Relaxed surfaces of Sc2Ti6N7 (Fm-3m)

Miller indices refer to the conventional cell with roughly a = 8.6 Å. A slab's termination, or an adsorbate's site, needn't be the most stable one. Unless it was free, the lattice is the bulk crystal's, which may come from another functional.

A (100) slab with N4Sc2Ti2 beyond the crystal's formula (N18Sc6Ti14), relaxed in r2SCAN:
38
Lattice="6.0763 0 0 0 6.0763 0 0 0 23.6495" pbc="T T F"
Sc 3.038 0 7.501
Sc 0 3.038 7.501
N 1.516 1.516 7.551
N 4.561 1.516 7.551
N 1.516 4.561 7.551
N 4.561 4.561 7.551
Ti 3.038 3.038 7.702
Ti 0 0 7.75
N 3.038 0 9.649
N 0 3.038 9.649
Ti 1.558 1.558 9.686
Ti 4.518 1.558 9.686
N 3.038 3.038 9.685
Ti 1.558 4.518 9.686
Ti 4.518 4.518 9.686
Ti 3.038 3.038 11.726
Sc 3.038 0 11.825
N 1.519 1.519 11.825
N 4.557 1.519 11.825
Sc 0 3.038 11.825
N 1.519 4.557 11.825
N 4.557 4.557 11.825
Ti 0 0 11.924
N 0 0 13.965
N 3.038 0 14
Ti 1.48 1.48 13.964
Ti 4.596 1.48 13.964
N 0 3.038 14
Ti 1.48 4.596 13.964
Ti 4.596 4.596 13.964
Ti 0 0 15.948
Ti 3.038 3.038 15.899
Sc 3.038 0 16.148
N 1.522 1.522 16.098
N 4.554 1.522 16.098
Sc 0 3.038 16.148
N 1.522 4.554 16.098
N 4.554 4.554 16.098

A (100) slab with N6Sc4Ti4 beyond the crystal's formula (N34Sc12Ti28), relaxed in r2SCAN:
74
Lattice="6.0763 0 0 0 12.1527 0 0 0 23.6495" pbc="T T F"
Sc 3.093 0.004 7.498
N 1.518 1.506 7.503
Sc 6.039 3.024 7.507
N 1.46 4.541 7.535
N 4.5 4.518 7.515
Sc 3.025 6.094 7.501
N 4.561 7.592 7.526
Sc 0.019 9.085 7.494
N 1.596 10.637 7.502
N 4.641 10.684 7.545
N 1.519 7.591 7.555
Ti 2.899 3.15 7.687
Ti 6.043 6.07 7.743
Ti 3.069 9.104 7.691
Ti 0.167 12.026 7.732
N 3.029 6.077 9.646
N 0.017 9.112 9.644
N 3.072 0.008 9.653
Ti 1.552 1.547 9.673
N 3.014 3.042 9.696
N 6.05 3.018 9.656
Ti 1.527 4.506 9.699
Ti 4.505 4.501 9.675
Ti 1.572 7.637 9.678
Ti 4.534 7.618 9.683
N 3.062 9.112 9.676
Ti 1.579 10.616 9.679
Ti 4.538 10.603 9.683
Ti 4.516 1.56 9.77
Ti 3.026 3.044 11.735
Ti 3.039 9.12 11.712
Sc 3.031 -0.001 11.834
N 1.514 1.516 11.827
N 4.54 1.529 11.842
Sc 6.073 3.039 11.834
N 1.519 4.557 11.825
N 4.557 4.557 11.825
Sc 3.041 6.075 11.816
N 1.524 7.598 11.822
N 4.574 7.585 11.807
Sc 0.007 9.115 11.816
N 1.519 10.634 11.825
N 4.557 10.634 11.825
Ti 0.012 6.07 11.915
Ti 0 12.147 11.937
Ti 4.598 7.554 13.88
N 3.022 0.003 14.006
N 6.053 0.003 13.973
Ti 1.466 1.477 13.971
Ti 4.58 1.496 13.966
N 0.009 3.038 14.004
Ti 1.511 4.608 13.951
Ti 4.609 4.613 13.975
N 0.024 6.073 13.953
N 3.065 6.096 13.994
Ti 1.486 7.568 13.977
N 6.042 9.107 13.996
Ti 1.46 10.651 13.971
Ti 4.576 10.664 13.966
Ti 3.072 3.044 15.907
Ti 2.871 9.241 15.918
Ti 6.046 0.01 15.959
Ti 0.139 5.964 15.962
N 1.519 1.524 16.095
N 4.554 1.523 16.124
Sc 0.013 3.02 16.149
N 1.578 4.574 16.115
N 4.614 4.596 16.134
Sc 3.075 6.091 16.143
N 1.52 7.609 16.147
N 1.442 10.63 16.147
N 4.474 10.583 16.105
Sc 3.019 0.03 16.155
Sc 6.021 9.111 16.151

A (100) slab with N6Sc4Ti4 beyond the crystal's formula (N34Sc12Ti28), relaxed in r2SCAN:
74
Lattice="8.5932 0 0 0 8.5932 0 0 0 23.6495" pbc="T T F"
Sc 2.148 2.148 7.5
Sc 6.445 2.148 7.506
Sc 2.148 6.445 7.486
N 8.59 2.143 7.591
N 4.3 2.154 7.591
N 2.152 4.298 7.579
N 6.447 4.301 7.61
N 4.303 6.446 7.595
Sc 6.445 6.445 7.586
N 8.586 6.444 7.595
N 2.145 8.592 7.579
N 6.443 8.589 7.61
Ti 8.573 4.314 7.737
Ti 4.316 8.575 7.737
Ti 4.318 4.322 7.841
Ti 8.572 8.568 7.841
N 2.148 2.148 9.645
Ti 2.21 0.019 9.699
N 4.293 0.003 9.711
Ti 6.388 0.129 9.729
Ti 4.277 2.083 9.717
N 6.445 2.148 9.691
Ti 0.02 2.213 9.717
Ti 6.502 4.168 9.729
N 0.004 4.294 9.711
Ti 2.087 4.277 9.699
Ti 0.123 6.386 9.711
N 2.148 6.445 9.657
Ti 4.174 6.504 9.711
N 2.148 0 11.825
Ti 4.307 0 11.769
N 6.445 0 11.825
N 0.005 2.15 11.841
Sc 2.148 2.148 11.816
N 4.292 2.147 11.841
N 2.148 4.297 11.825
N 6.445 4.297 11.825
Ti 8.583 4.296 11.769
N 0.005 6.446 11.808
Sc 2.148 6.445 11.834
N 4.292 6.443 11.808
Sc 6.445 6.445 11.752
Ti 8.583 0 11.881
Sc 6.445 2.148 11.898
Ti 4.307 4.297 11.881
Ti 0.123 2.089 13.938
Ti 4.174 2.207 13.938
N 4.293 4.299 13.938
Ti 6.388 4.425 13.921
Ti 4.277 6.38 13.932
Ti 0.02 6.51 13.932
Ti 6.502 8.465 13.921
N 0.004 8.59 13.938
N 2.148 2.148 13.993
Ti 2.21 4.316 13.951
N 2.148 6.445 14.005
N 6.445 6.445 13.959
Ti 2.087 8.574 13.951
Ti 4.318 0.025 15.809
Ti 8.572 4.272 15.809
Ti 8.573 0.018 15.913
Ti 4.316 4.279 15.913
N 6.447 0.004 16.039
N 6.443 4.293 16.039
N 2.152 0.002 16.071
N 4.303 2.149 16.054
Sc 6.445 2.148 16.063
N 8.586 2.147 16.054
N 2.145 4.295 16.071
Sc 2.148 6.445 16.15
Sc 6.445 6.445 16.144
N 8.59 6.439 16.059
N 4.3 6.451 16.059
Sc 2.148 2.148 16.164

A (100) slab with N4Sc4Ti4 beyond the crystal's formula (N32Sc12Ti28), relaxed in r2SCAN:
72
Lattice="6.0763 0 0 0 12.1527 0 0 0 23.6495" pbc="T T F"
Sc 0 3.02 7.506
N 1.515 4.523 7.514
N 4.561 4.523 7.514
Sc 3.038 6.115 7.504
N 1.519 7.588 7.537
N 4.558 7.588 7.537
Sc 0 9.055 7.491
N 1.523 10.658 7.503
N 4.553 10.658 7.503
Sc 3.038 12.141 7.491
Ti 3.038 3.24 7.666
Ti 3.038 9.098 7.689
Ti 0 11.929 7.724
Ti 0 6.072 7.751
N 3.038 0.017 9.641
N 3.038 6.081 9.649
N 0 9.104 9.646
Ti 1.556 1.558 9.74
Ti 4.52 1.558 9.74
N 0 3.011 9.655
N 3.038 3.042 9.697
Ti 1.548 4.499 9.69
Ti 4.528 4.499 9.69
Ti 1.556 7.626 9.684
Ti 4.521 7.626 9.684
N 3.038 9.109 9.674
Ti 1.552 10.609 9.68
Ti 4.524 10.609 9.68
Ti 3.038 3.048 11.731
Ti 3.038 9.132 11.703
Sc 3.038 0 11.83
N 1.526 1.524 11.835
N 4.551 1.524 11.835
Sc 0 3.04 11.834
N 1.519 4.557 11.825
N 4.557 4.557 11.825
Sc 3.038 6.075 11.815
N 1.512 7.59 11.815
N 4.564 7.59 11.815
Sc 0 9.115 11.819
N 1.519 10.634 11.825
N 4.557 10.634 11.825
Ti 0 6.067 11.918
Ti 0 12.136 11.947
Ti 1.482 7.557 13.91
Ti 4.594 7.557 13.91
N 0 0.005 13.975
N 3.038 0.011 14.004
Ti 1.482 1.488 13.965
Ti 4.594 1.488 13.965
N 0 3.033 14
Ti 1.49 4.616 13.96
Ti 4.586 4.616 13.96
N 0 6.073 13.952
N 3.038 6.104 13.994
N 0 9.098 14.008
Ti 1.486 10.658 13.97
Ti 4.59 10.658 13.97
Ti 3.038 3.042 15.899
Ti 3.038 9.338 15.925
Ti 0 0.016 15.96
Ti 0 5.875 15.984
N 1.52 1.526 16.112
N 4.557 1.526 16.112
Sc 0 3 16.146
N 1.523 4.592 16.136
N 4.553 4.592 16.136
Sc 3.038 6.094 16.144
N 1.515 10.61 16.146
N 4.562 10.61 16.146
Sc 3.038 0.059 16.158
Sc 0 9.126 16.158

A (100) slab with N3Ti4 beyond the crystal's formula (N17Sc4Ti16), relaxed in r2SCAN:
37
Lattice="6.0763 0 0 0 6.0763 0 0 0 23.4932" pbc="T T F"
N 3.038 0 7.37
N 0 3.038 7.37
N 3.038 3.038 7.445
Ti 1.594 1.594 7.577
Ti 4.483 1.594 7.577
Ti 1.594 4.483 7.577
Ti 4.483 4.483 7.577
Sc 3.038 0 9.62
N 1.516 1.516 9.589
N 4.56 1.516 9.589
Sc 0 3.038 9.62
Ti 3.038 3.038 9.561
N 1.516 4.56 9.589
N 4.56 4.56 9.589
Ti 0 0 9.68
N 0 0 11.747
N 3.038 0 11.747
Ti 1.475 1.475 11.747
Ti 4.601 1.475 11.747
N 0 3.038 11.747
Ti 1.475 4.601 11.747
Ti 4.601 4.601 11.747
Ti 0 0 13.813
Sc 3.038 0 13.873
N 1.516 1.516 13.904
N 4.56 1.516 13.904
Sc 0 3.038 13.873
Ti 3.038 3.038 13.932
N 1.516 4.56 13.904
N 4.56 4.56 13.904
Ti 1.594 1.594 15.916
Ti 4.483 1.594 15.916
Ti 1.594 4.483 15.916
Ti 4.483 4.483 15.916
N 3.038 3.038 16.048
N 3.038 0 16.123
N 0 3.038 16.123
